Relaxed surfaces of Cu3NiO6 (Cmmm)

Miller indices refer to the conventional cell with roughly a = 7.0 Å, b = 9.5 Å, c = 3.0 Å. A slab's termination, or an adsorbate's site, needn't be the most stable one. Unless it was free, the lattice is the bulk crystal's, which may come from another functional.

A (021) slab (12 Cu, 4 Ni and 24 O atoms, net moment 1.8 μB), relaxed in r2SCAN:
40
Lattice="6.5887 0 0 -2.7905 5.9686 0 0 0 22.8291" pbc="T T F"
O -0.112 1.694 7.105
O 2.216 5.352 7.105
O 3.654 1.868 7.261
Cu -1.32 2.875 7.706
Cu -2.758 5.948 7.661
Cu 0.635 5.947 7.706
Ni 2.103 2.855 7.798
O 1.702 0.55 8.234
O 0.338 3.977 8.173
O 4.02 4.194 8.234
O 3.735 0.225 9.697
O 5.176 2.49 9.697
O 2.169 2.812 9.695
Ni 0.606 3.807 10.15
Cu 2.035 0.795 10.184
Cu 3.939 3.788 10.184
Cu 5.33 0.801 10.262
O 0.358 1.354 10.788
O -0.918 4.777 10.766
O 2.723 5.07 10.788
O 2.408 1.078 12.041
O 3.841 3.331 12.041
O 0.893 3.624 12.063
Cu 0.731 1.637 12.645
Cu 4.025 1.631 12.567
Cu 2.625 4.613 12.645
Ni -0.631 4.594 12.679
O -0.969 2.208 13.133
O -2.194 5.589 13.134
O 1.388 5.911 13.133
O 1.064 1.882 14.595
O 2.544 4.208 14.595
O -0.363 4.424 14.656
Ni -2.127 5.546 15.031
Cu -0.659 2.454 15.123
Cu 1.296 5.526 15.123
Cu 2.734 2.453 15.168
O 5.701 0.565 15.568
O 2.878 0.738 15.724
O 4.348 3.049 15.724

A (021) slab with H added as an adsorbate (12 Cu, 1 H, 4 Ni and 24 O atoms, net moment 1.4 μB), relaxed in r2SCAN with the first 20 atoms held:
41
Lattice="6.5887 0 0 -2.7905 5.9686 0 0 0 22.8291" pbc="T T F"
O -0.112 1.694 5.855
O 2.216 5.352 5.855
O 3.654 1.868 6.011
Cu -2.758 5.948 6.411
Cu -1.32 2.875 6.456
Ni 2.103 2.855 6.548
Cu 0.635 5.947 6.456
O 0.338 3.977 6.923
O 1.702 0.55 6.984
O 4.02 4.194 6.984
O 3.735 0.225 8.447
O 5.176 2.49 8.447
O 2.169 2.812 8.445
Cu 2.035 0.795 8.934
Ni 0.606 3.807 8.9
Cu 3.939 3.788 8.934
Cu 5.33 0.801 9.012
O 0.358 1.354 9.538
O -0.918 4.777 9.516
O 2.723 5.07 9.538
O 2.416 1.038 10.805
O 3.842 3.302 10.777
O 0.885 3.636 10.796
Cu 4.032 1.62 11.345
Cu 0.748 1.616 11.428
Ni -0.634 4.608 11.422
Cu 2.609 4.591 11.361
O -0.957 2.203 11.944
O -2.222 5.516 11.911
O 1.416 5.918 11.93
O 1.163 1.842 13.337
O 2.483 4.124 13.263
O -0.38 4.5 13.363
Ni -2.347 5.049 13.775
Cu -0.586 2.403 13.867
Cu 1.28 5.515 13.866
Cu 2.756 2.48 13.962
O 5.778 0.38 14.367
O 4.381 3.196 14.475
O 3.113 0.882 14.873
H 3.808 1.167 15.487

A (021) slab (12 Cu, 4 Ni and 24 O atoms, net moment 0.4 μB), relaxed in r2SCAN with the first 20 atoms held:
40
Lattice="6.5887 0 0 -2.7905 5.9686 0 0 0 22.8291" pbc="T T F"
O -0.112 1.694 5.855
O 2.216 5.352 5.855
O 3.654 1.868 6.011
Cu -2.758 5.948 6.411
Cu -1.32 2.875 6.456
Ni 2.103 2.855 6.548
Cu 0.635 5.947 6.456
O 0.338 3.977 6.923
O 1.702 0.55 6.984
O 4.02 4.194 6.984
O 3.735 0.225 8.447
O 5.176 2.49 8.447
O 2.169 2.812 8.445
Cu 2.035 0.795 8.934
Ni 0.606 3.807 8.9
Cu 3.939 3.788 8.934
Cu 5.33 0.801 9.012
O 0.358 1.354 9.538
O -0.918 4.777 9.516
O 2.723 5.07 9.538
O 2.419 1.058 10.797
O 3.869 3.305 10.791
O 0.884 3.635 10.798
Cu 0.754 1.626 11.414
Cu 4.026 1.62 11.364
Ni -0.644 4.603 11.418
Cu 2.612 4.587 11.371
O -2.218 5.525 11.901
O 1.385 5.903 11.938
O -0.952 2.176 11.955
O 1.168 1.888 13.291
O 2.51 4.175 13.307
O -0.407 4.458 13.34
Cu -0.589 2.403 13.848
Ni -2.318 5.058 13.779
Cu 1.311 5.613 13.847
Cu 2.77 2.489 13.937
O 5.828 0.447 14.316
O 4.388 3.19 14.451
O 3.021 0.853 14.612
